Relaxed surfaces of MgNaF3 (Cmcm)

Miller indices refer to the conventional cell with roughly a = 3.0 Å, b = 10.0 Å, c = 7.4 Å. A slab's termination, or an adsorbate's site, needn't be the most stable one. Unless it was free, the lattice is the bulk crystal's, which may come from another functional.

A (130) slab (30 F, 10 Mg and 10 Na atoms), relaxed in r2SCAN:
50
Lattice="6.7009 0 0 0 7.3261 0 0 0 24.7346" pbc="T T F"
F 4.179 1.832 7.241
Na 1.736 1.832 7.482
F 6.595 0.388 7.752
F 6.595 3.275 7.752
Mg 4.711 0.083 7.965
Mg 4.711 3.58 7.965
F 5.139 5.495 8.005
Na 0.873 5.495 8.142
F 2.769 3.984 8.162
F 2.769 7.005 8.162
F 2.179 1.832 9.698
Na 6.609 1.832 9.661
F 4.641 0.416 9.894
F 4.641 3.247 9.894
Mg 2.681 3.672 10.139
Mg 2.681 7.317 10.139
F 0.759 4.096 10.417
F 0.759 6.893 10.417
F 3.271 5.495 10.57
Na 5.561 5.495 10.581
F 0.164 1.832 11.897
Na 4.578 1.832 11.889
F 2.651 0.413 12.102
F 2.651 3.25 12.102
Mg 0.709 0 12.367
Mg 0.709 3.663 12.367
F 5.469 4.076 12.633
F 5.469 6.913 12.633
F 1.254 5.495 12.837
Na 3.541 5.495 12.846
Na 2.558 1.832 14.154
F 4.848 1.832 14.165
F 0.66 0.433 14.318
F 0.66 3.23 14.318
Mg 5.439 0.009 14.596
Mg 5.439 3.654 14.596
F 3.478 4.079 14.841
F 3.478 6.91 14.841
F 5.941 5.495 15.037
Na 1.51 5.495 15.074
F 5.35 0.321 16.573
Na 0.546 1.832 16.593
F 5.35 3.342 16.573
F 2.98 1.832 16.73
Mg 3.409 3.746 16.769
Mg 3.409 7.243 16.769
F 1.525 4.051 16.982
F 1.525 6.938 16.982
Na 6.383 5.495 17.253
F 3.941 5.495 17.493

A (011) slab (24 F, 8 Mg and 8 Na atoms), relaxed in r2SCAN:
40
Lattice="2.987 0 0 0 12.3685 0 0 0 25.8579" pbc="T T F"
F 1.493 1.265 7.505
F 0 11.011 7.611
F 1.493 4.794 7.883
Na 0 2.525 8.294
Mg 0 5.896 8.447
F 1.493 7.265 8.442
Mg 1.493 11.983 8.423
Na 0 9.12 8.723
F 0 0.381 9.655
F 1.493 10.354 9.752
F 1.493 3.112 10.155
F 0 5.552 10.327
F 0 8.51 11.152
Mg 0 3.748 11.271
Na 1.493 0.574 11.397
Na 1.493 6.744 11.61
Mg 1.493 9.837 11.608
F 0 11.058 12.033
F 0 2.123 12.353
F 1.493 4.534 12.391
F 0 6.86 13.467
F 1.493 9.271 13.505
F 1.493 0.336 13.825
Mg 0 1.557 14.25
Na 0 4.65 14.248
Na 0 10.82 14.461
Mg 1.493 7.646 14.587
F 1.493 2.884 14.706
F 1.493 5.842 15.531
F 0 8.282 15.703
F 0 1.04 16.106
F 1.493 11.014 16.203
Na 1.493 2.274 17.135
F 0 4.129 17.416
Mg 1.493 5.498 17.411
Mg 0 11.78 17.435
Na 1.493 8.869 17.564
F 0 6.6 17.975
F 1.493 0.383 18.247
F 0 10.129 18.353

A (001) slab (12 F, 4 Mg and 4 Na atoms), relaxed in r2SCAN with the first 7 atoms held:
20
Lattice="2.987 0 0 1.4935 4.9827 0 0 0 28.0642" pbc="T T F"
Mg 0 0 11.497
F 1.493 1.267 11.92
Na 2.987 2.551 13.328
F 1.493 4.267 13.328
F 1.493 1.267 14.736
Mg 0 0 15.16
F 2.987 3.715 15.583
F 1.493 0.954 7.218
Mg 1.493 4.942 7.874
F 2.987 3.649 8.266
Na 1.493 2.425 9.637
F 2.987 0.724 9.661
F 2.987 3.721 11.069
Na 1.493 2.415 16.949
F 2.987 0.708 17.009
F 2.987 3.677 18.318
Mg 1.493 4.921 18.848
F 1.493 1.215 19.307
Na 2.987 2.595 20.383
F 1.493 4.122 20.59

A (132) slab (36 F, 12 Mg and 12 Na atoms), relaxed in r2SCAN:
60
Lattice="6.7009 0 0 -2.7065 8.5676 0 0 0 25.3972" pbc="T T F"
F 0.705 4.667 7.219
F 6.221 1.416 7.333
Na 2.837 4.94 7.525
F 4.859 5.762 7.976
Mg 0.115 6.257 8.078
F 1.961 6.864 8.07
Mg 4.709 1.889 8.239
F 2.856 2.166 8.247
Na 3.943 8.01 8.337
F -0.489 8.068 8.395
Na 0.777 2.942 8.562
F 5.35 3.337 9.252
F 4.591 0.554 9.554
Mg 2.637 0.775 9.823
F 2.842 4.62 9.794
Mg 4.765 5.138 9.891
F -0.023 5.648 9.93
F 0.728 1.063 10.204
F 4.19 6.949 10.372
Na 1.93 6.973 10.414
F 3.22 2.155 11.101
Na 5.584 2.246 11.303
F -0.101 8.04 11.314
Mg 2.645 3.941 11.666
F 4.637 4.431 11.729
Mg -2.027 8.264 11.738
F 0.727 3.49 11.841
F 2.758 8.472 12.213
Na -0.081 5.776 12.325
F 2.202 5.761 12.298
F 1.213 1.01 13.1
Na 3.496 0.995 13.072
F -2.048 6.867 13.184
F 2.689 3.281 13.556
F 5.48 2.34 13.668
Mg 0.771 2.83 13.731
Mg 2.736 7.074 13.659
Na 4.533 4.525 14.094
F 0.81 7.298 14.083
F 0.196 4.616 14.296
Na -1.221 8.366 14.983
F 3.22 8.39 15.025
F 2.688 5.708 15.193
F 3.439 1.123 15.467
Mg 5.352 1.633 15.506
F 0.574 2.151 15.603
Mg 0.779 5.996 15.574
F -1.176 6.217 15.844
F 4.767 3.434 16.145
Na 2.639 3.829 16.835
F 1.198 7.27 17.002
F 0.56 4.605 17.15
Na 3.467 7.329 17.061
Mg -1.293 4.882 17.158
Mg 3.301 0.514 17.319
F -1.251 8.475 17.328
F 5.257 1.009 17.421
Na 0.579 1.831 17.872
F 3.896 5.355 18.064
F 2.711 2.104 18.178

A (131) slab (30 F, 10 Mg and 10 Na atoms), relaxed in r2SCAN with the first 19 atoms held:
50
Lattice="6.7009 0 0 1.9972 7.6554 0 0 0 24.8885" pbc="T T F"
Mg 0.709 1.572 10.727
F 5.469 1.901 11.102
F 1.241 3.186 11.716
F 2.65 5.559 11.661
Na 3.516 3.176 11.752
Mg 7.41 5.078 11.79
Na 4.604 6.98 11.828
F 5.469 4.596 11.919
F 6.878 6.969 11.864
F 0.653 0.599 12.478
Mg 5.413 0.928 12.853
F 3.472 1.257 13.227
F 5.945 2.542 13.842
F 7.354 4.915 13.787
Na 1.519 2.531 13.877
Mg 5.413 4.433 13.915
F 3.472 3.952 14.044
Na 2.606 6.336 13.954
F 4.881 6.325 13.989
F 5.349 4.678 7.251
F 2.177 0.674 7.446
Na 7.49 4.974 7.486
F 6.617 6.977 7.51
Na 6.469 0.703 7.641
Mg 4.752 6.45 7.618
F 2.802 5.959 7.67
F 4.635 1.845 8.401
Mg 2.779 2.087 8.671
F 0.838 2.511 8.892
Na 5.491 3.739 9.346
F 3.196 3.829 9.477
F 4.649 6.215 9.569
Mg 2.724 5.725 9.674
F 2.208 7.619 9.739
F 7.485 5.254 9.783
Na 6.648 7.623 9.752
F 2.64 1.208 10.403
F 7.407 7.613 14.619
Mg 3.51 0.297 14.982
F 1.545 0.554 15.262
F 5.273 4.211 15.914
Mg 3.347 3.72 15.963
F 3.907 1.895 16.056
F 1.474 3.331 16.074
Na 6.253 1.949 16.178
Na 7.162 5.418 16.259
F 2.811 5.578 16.406
F 5.408 6.95 16.709
Mg 3.55 7.25 16.922
F 0.265 0.532 17.786
